Relaxed structures: Si0.0625Ge0.9375/Si0.3125Ge0.5625Sn0.125 on Si0.375Ge0.625(001)

Each layer is strained to the substrate's lattice, and an alloy is one quasirandom cell.

Bulk Si0.3125Ge0.5625Sn0.125, strained in its (001) plane (18 Ge, 10 Si and 4 Sn atoms), relaxed in r2SCAN+rVV10:
32
Lattice="7.8743 0 0 0 7.8743 0 0 0 11.5511" pbc="T T T"
Sn 3.833 3.96 0.614
Ge 0.117 4.075 0.711
Ge 3.941 7.832 0.73
Si 7.859 7.765 0.817
Si 1.909 3.972 2.248
Ge 1.95 7.844 2.153
Si 5.915 7.836 2.166
Sn 5.969 3.956 2.259
Ge 1.949 1.958 3.571
Ge 1.94 5.92 3.629
Ge 5.914 1.824 3.675
Ge 5.926 6.038 3.737
Ge 0.029 1.917 5.074
Ge 3.9 1.902 5.07
Si 0.033 5.947 5.067
Ge 3.896 5.965 5.068
Ge 0.086 3.968 6.415
Ge 3.857 3.955 6.416
Ge 0.029 7.833 6.513
Si 3.911 7.846 6.518
Ge 5.888 7.812 7.901
Ge 1.991 7.851 7.924
Ge 1.98 3.972 7.963
Sn 5.903 3.993 7.957
Si 2.026 1.935 9.257
Ge 5.84 1.855 9.355
Si 1.963 5.962 9.392
Si 5.931 6.022 9.492
Ge 3.876 1.836 10.729
Si 3.919 6.029 10.719
Sn 0.05 1.922 10.848
Si 0.037 5.987 10.831

A superlattice of the two layers (73 Ge, 17 Si and 6 Sn atoms), relaxed in r2SCAN:
96
Lattice="7.8743 0 0 0 7.8743 0 0 0 34.3849" pbc="T T T"
Ge 7.858 3.958 0.644
Ge 3.871 0.016 0.748
Ge 3.944 3.92 0.672
Ge 0.058 7.846 0.752
Ge 5.903 0.002 2.109
Ge 1.957 3.934 2.086
Ge 5.91 3.933 2.106
Si 1.964 0.001 2.172
Ge 1.957 1.959 3.528
Ge 5.912 1.967 3.536
Ge 1.966 5.914 3.528
Ge 5.902 5.905 3.536
Ge 3.934 1.97 4.95
Ge 7.873 1.97 4.969
Ge 3.934 5.902 4.959
Ge 7.873 5.904 4.97
Ge 0 0.004 6.401
Ge 3.936 0.001 6.382
Ge 0 3.932 6.4
Ge 3.936 3.934 6.379
Ge 1.977 0.005 7.822
Ge 5.897 0.005 7.823
Ge 1.98 3.931 7.815
Ge 5.895 3.932 7.816
Ge 1.98 5.9 9.235
Ge 5.899 5.901 9.239
Ge 2.005 1.973 9.259
Ge 5.873 1.973 9.262
Ge 0.004 1.98 10.647
Ge 0.004 5.893 10.648
Si 3.938 1.97 10.673
Ge 3.938 5.904 10.678
Ge 0.02 0.001 12.046
Ge 3.927 0.03 12.079
Ge 0.01 3.935 12.094
Ge 3.935 3.908 12.086
Si 1.95 0.004 13.427
Ge 5.936 0.005 13.482
Ge 1.972 3.93 13.54
Ge 5.912 3.932 13.517
Ge 1.948 1.881 14.885
Ge 5.937 1.954 14.935
Ge 5.932 5.92 14.924
Ge 1.953 5.99 14.872
Ge 3.928 1.85 16.284
Ge 3.927 6.02 16.276
Ge 0.024 1.922 16.389
Ge 0.025 5.957 16.38
Sn 3.819 3.939 17.742
Si 7.843 0.004 17.829
Ge 0.12 3.938 17.759
Ge 3.983 7.868 17.839
Ge 1.938 0.004 19.189
Si 1.882 3.936 19.337
Sn 5.986 3.938 19.333
Si 5.946 7.873 19.255
Ge 1.947 1.946 20.67
Ge 1.91 5.931 20.658
Ge 5.915 1.834 20.781
Ge 5.952 6.041 20.784
Si 0.036 5.952 22.139
Ge 3.891 5.971 22.09
Ge 0.029 1.916 22.168
Ge 3.899 1.902 22.158
Ge 0.089 3.975 23.49
Ge 3.855 3.972 23.472
Ge 0.028 7.829 23.593
Si 3.91 7.834 23.577
Ge 1.985 3.977 25.029
Sn 5.898 3.999 25.024
Ge 1.997 7.845 24.993
Ge 5.881 7.804 24.967
Si 2.029 1.936 26.318
Ge 5.832 1.852 26.417
Si 1.965 5.96 26.459
Si 5.925 6.023 26.562
Ge 3.87 1.837 27.799
Si 3.915 6.027 27.787
Sn 0.05 1.917 27.908
Si 0.037 5.99 27.887
Sn 3.837 3.962 29.235
Ge 0.11 4.079 29.308
Ge 3.926 7.828 29.348
Si 7.868 7.758 29.431
Si 1.896 3.98 30.845
Ge 1.947 7.833 30.796
Si 5.912 7.829 30.755
Sn 5.977 3.963 30.875
Ge 1.934 1.982 32.173
Ge 5.923 1.808 32.255
Ge 1.936 5.893 32.273
Ge 5.92 6.053 32.345
Ge 3.908 1.938 33.626
Ge 0.016 1.917 33.675
Ge 3.91 5.934 33.701
Si 0.01 5.95 33.695
